Relaxed surfaces of AlTe (P63/mmc)

Miller indices refer to the conventional cell with roughly a = 4.1 Å, c = 17.1 Å. A slab's termination, or an adsorbate's site, needn't be the most stable one. Unless it was free, the lattice is the bulk crystal's, which may come from another functional.

A (0001) slab (4 Al and 4 Te atoms), relaxed in r2SCAN+rVV10:
8
Lattice="4.0796 0 0 -2.0398 3.533 0 0 0 28.0604" pbc="T T F"
Te 2.04 1.178 7.145
Al 0 2.355 8.407
Al 0 2.355 10.969
Te 2.04 1.178 12.232
Te 0 2.355 15.828
Al 2.04 1.178 17.092
Al 2.04 1.178 19.654
Te 0 2.355 20.916
